Relaxed structures from a DFT study of TiCl2 adsorbed on N/Ti-terminated TiN(100)

They can include metastable forms and reference structures, such as a clean host or a free molecule. Learned potentials proposed many of the starting structures, and made any amorphous part.

A slab (Cl2N48Ti49), relaxed in rev-vdW-DF2 with the first 48 atoms held:
99
Lattice="10.7848 0 0 -4.148 9.9552 0 0 0 22.5" pbc="T T F"
N 0.01 0 6
Ti 2.084 0.415 6
N 4.158 0.83 6
Ti 6.232 1.244 6
N 8.306 1.659 6
Ti -0.405 2.074 6
N 1.669 2.489 6
Ti 3.743 2.904 6
N 5.817 3.318 6
Ti 7.891 3.733 6
N -0.82 4.148 6
Ti 1.254 4.563 6
N 3.328 4.978 6
Ti 5.402 5.392 6
N 7.476 5.807 6
Ti -1.234 6.222 6
N 0.84 6.637 6
Ti 2.914 7.052 6
N 4.988 7.466 6
Ti 7.062 7.881 6
N -1.649 8.296 6
Ti 0.425 8.711 6
N 2.499 9.126 6
Ti 4.573 9.54 6
Ti 0.01 0 8.115
N 2.084 0.415 8.115
Ti 4.158 0.83 8.115
N 6.232 1.244 8.115
Ti 8.306 1.659 8.115
N -0.405 2.074 8.115
Ti 1.669 2.489 8.115
N 3.743 2.904 8.115
Ti 5.817 3.318 8.115
N 7.891 3.733 8.115
Ti -0.82 4.148 8.115
N 1.254 4.563 8.115
Ti 3.328 4.978 8.115
N 5.402 5.392 8.115
Ti 7.476 5.807 8.115
N -1.234 6.222 8.115
Ti 0.84 6.637 8.115
N 2.914 7.052 8.115
Ti 4.988 7.466 8.115
N 7.062 7.881 8.115
Ti -1.649 8.296 8.115
N 0.425 8.711 8.115
Ti 2.499 9.126 8.115
N 4.573 9.54 8.115
Ti 2.094 0.419 10.219
Ti -0.414 2.07 10.219
N 1.671 2.49 10.242
Ti 3.766 2.887 10.227
N 5.817 3.313 10.248
Ti 7.878 3.716 10.226
N -0.821 4.148 10.24
Ti 1.258 4.559 10.209
N 3.328 4.978 10.239
Ti 5.405 5.371 10.224
N 7.477 5.808 10.238
Ti -1.234 6.222 10.21
N 0.839 6.636 10.238
Ti 2.911 7.074 10.224
N 4.988 7.467 10.239
Ti 7.059 7.885 10.209
N -1.648 8.296 10.24
Ti 0.439 8.728 10.226
N 2.499 9.131 10.248
Ti 4.551 9.557 10.228
N -4.14 9.954 10.242
N 4.161 0.83 10.256
Ti 6.232 1.244 10.343
N 8.303 1.659 10.255
Ti 1.66 2.503 12.233
Ti -0.815 4.167 12.231
Ti 3.31 4.986 12.226
Ti 7.491 5.817 12.228
Ti 0.825 6.628 12.228
Ti 5.007 7.458 12.226
Ti -1.653 8.278 12.231
Ti -4.129 9.941 12.233
Ti 4.073 0.809 12.308
Ti 8.392 1.68 12.309
Ti 5.798 3.409 12.321
Ti 2.518 9.035 12.321
N 2.075 0.411 12.392
N 6.233 1.245 12.405
N -0.395 2.079 12.392
N 3.72 2.914 12.355
N 7.909 3.755 12.356
N 1.252 4.563 12.376
N 5.399 5.421 12.359
N -1.234 6.222 12.38
N 2.917 7.024 12.359
N 7.064 7.881 12.376
N 0.408 8.69 12.356
N 4.596 9.531 12.355
Ti 6.232 1.245 14.29
Cl 5.805 3.402 14.962
Cl 2.524 9.045 14.961

A slab (Cl2N48Ti49, net moment 1.8 μB), relaxed in rev-vdW-DF2 with the first 48 atoms held:
99
Lattice="10.7848 0 0 -4.148 9.9552 0 0 0 22.5" pbc="T T F"
N 0.01 0 6
Ti 2.084 0.415 6
N 4.158 0.83 6
Ti 6.232 1.244 6
N 8.306 1.659 6
Ti -0.405 2.074 6
N 1.669 2.489 6
Ti 3.743 2.904 6
N 5.817 3.318 6
Ti 7.891 3.733 6
N -0.82 4.148 6
Ti 1.254 4.563 6
N 3.328 4.978 6
Ti 5.402 5.392 6
N 7.476 5.807 6
Ti -1.234 6.222 6
N 0.84 6.637 6
Ti 2.914 7.052 6
N 4.988 7.466 6
Ti 7.062 7.881 6
N -1.649 8.296 6
Ti 0.425 8.711 6
N 2.499 9.126 6
Ti 4.573 9.54 6
Ti 0.01 0 8.115
N 2.084 0.415 8.115
Ti 4.158 0.83 8.115
N 6.232 1.244 8.115
Ti 8.306 1.659 8.115
N -0.405 2.074 8.115
Ti 1.669 2.489 8.115
N 3.743 2.904 8.115
Ti 5.817 3.318 8.115
N 7.891 3.733 8.115
Ti -0.82 4.148 8.115
N 1.254 4.563 8.115
Ti 3.328 4.978 8.115
N 5.402 5.392 8.115
Ti 7.476 5.807 8.115
N -1.234 6.222 8.115
Ti 0.84 6.637 8.115
N 2.914 7.052 8.115
Ti 4.988 7.466 8.115
N 7.062 7.881 8.115
Ti -1.649 8.296 8.115
N 0.425 8.711 8.115
Ti 2.499 9.126 8.115
N 4.573 9.54 8.115
Ti 2.08 0.417 10.214
N 4.159 0.829 10.24
Ti 6.231 1.252 10.21
N 8.303 1.657 10.236
Ti -0.404 2.076 10.217
Ti 3.728 2.929 10.222
N 5.816 3.318 10.239
Ti 7.895 3.73 10.214
Ti 5.377 5.383 10.227
N 7.476 5.808 10.24
Ti -1.205 6.218 10.222
Ti 2.896 7.025 10.238
N 4.985 7.466 10.242
Ti 7.068 7.883 10.21
N -1.649 8.294 10.239
Ti 0.426 8.684 10.227
N 2.5 9.123 10.242
Ti 4.574 9.542 10.21
N -4.139 9.952 10.236
N 1.668 2.494 10.256
N -0.814 4.149 10.257
Ti 1.266 4.581 10.35
N 3.325 4.977 10.253
N 0.841 6.633 10.253
Ti 4.172 0.826 12.227
Ti 8.302 1.641 12.23
Ti 5.832 3.303 12.231
Ti 7.467 5.819 12.227
Ti 4.993 7.484 12.232
Ti -1.669 8.303 12.23
Ti 2.513 9.138 12.232
Ti 6.631 9.944 12.23
Ti 1.668 2.401 12.277
N 3.753 2.883 12.341
Ti -0.9 4.114 12.278
Ti 3.425 4.984 12.339
N -1.258 6.224 12.341
Ti 0.808 6.728 12.339
N 2.08 0.409 12.385
N 6.231 1.242 12.377
N -0.419 2.053 12.371
N 7.888 3.727 12.385
N 1.256 4.565 12.431
N 5.439 5.399 12.354
N 2.932 7.079 12.371
N 7.06 7.88 12.377
N 0.417 8.748 12.354
N 4.572 9.539 12.38
Ti 1.38 4.755 14.33
Cl 3.608 4.69 14.971
Cl 0.466 6.787 14.972
